Relaxed structures from a DFT study of the reaction C2* → 2 C* on Mo(110) precovered with 10.7 O per nm²

They can include metastable forms and reference structures, such as a clean host or a free molecule. Learned potentials proposed many of the starting structures, and made any amorphous part.

A slab (Mo64O12), relaxed in rev-vdW-DF2 with the first 32 atoms held:
76
Lattice="10.9074 0 0 -3.6358 10.2836 0 0 0 22.5" pbc="T T F"
Mo 0 0 6
Mo 2.727 0 6
Mo 5.454 0 6
Mo 8.181 0 6
Mo -0.909 2.571 6
Mo 1.818 2.571 6
Mo 4.545 2.571 6
Mo 7.272 2.571 6
Mo -1.818 5.142 6
Mo 0.909 5.142 6
Mo 3.636 5.142 6
Mo 6.363 5.142 6
Mo -2.727 7.713 6
Mo 0 7.713 6
Mo 2.727 7.713 6
Mo 5.454 7.713 6
Mo 0.909 1.285 8.226
Mo 3.636 1.285 8.226
Mo 6.363 1.285 8.226
Mo 9.089 1.285 8.226
Mo 0 3.856 8.226
Mo 2.727 3.856 8.226
Mo 5.454 3.856 8.226
Mo 8.181 3.856 8.226
Mo -0.909 6.427 8.226
Mo 1.818 6.427 8.226
Mo 4.545 6.427 8.226
Mo 7.272 6.427 8.226
Mo -1.818 8.998 8.226
Mo 0.909 8.998 8.226
Mo 3.636 8.998 8.226
Mo 6.363 8.998 8.226
Mo -1.806 5.129 10.45
Mo 0.919 5.116 10.439
Mo 6.359 5.146 10.447
Mo -2.711 7.697 10.425
Mo 8.219 0.015 10.455
Mo -0.892 2.563 10.466
Mo 1.833 2.557 10.478
Mo 4.547 2.564 10.474
Mo 7.274 2.573 10.478
Mo 3.639 5.152 10.498
Mo 0.041 7.664 10.477
Mo 2.791 7.676 10.456
Mo 5.484 7.702 10.504
Mo -0.861 10.248 10.479
Mo -3.585 10.267 10.473
Mo 1.847 10.254 10.486
Mo 7.302 6.34 12.604
Mo -0.996 6.396 12.6
Mo -1.626 8.939 12.648
Mo 1.203 8.895 12.636
Mo 1.016 1.209 12.728
Mo 3.741 1.198 12.736
Mo 9.211 1.243 12.728
Mo 6.439 1.265 12.743
Mo 2.69 3.731 12.672
Mo -0.071 3.763 12.718
Mo 5.38 3.84 12.705
Mo 8.143 3.757 12.657
Mo 1.664 6.204 12.717
Mo 6.649 8.96 12.742
Mo 3.954 9.136 12.651
Mo 4.311 6.541 12.931
O 2.708 7.657 13.659
O 5.816 5.562 13.752
O 2.357 0.177 13.886
O 5.062 0.208 13.872
O 10.535 0.289 13.924
O 7.786 0.401 13.944
O 1.3 2.874 13.898
O 4.003 2.887 13.904
O 9.429 2.902 13.926
O 6.747 2.951 13.882
O 0.246 5.46 13.894
O 5.23 8.134 13.884
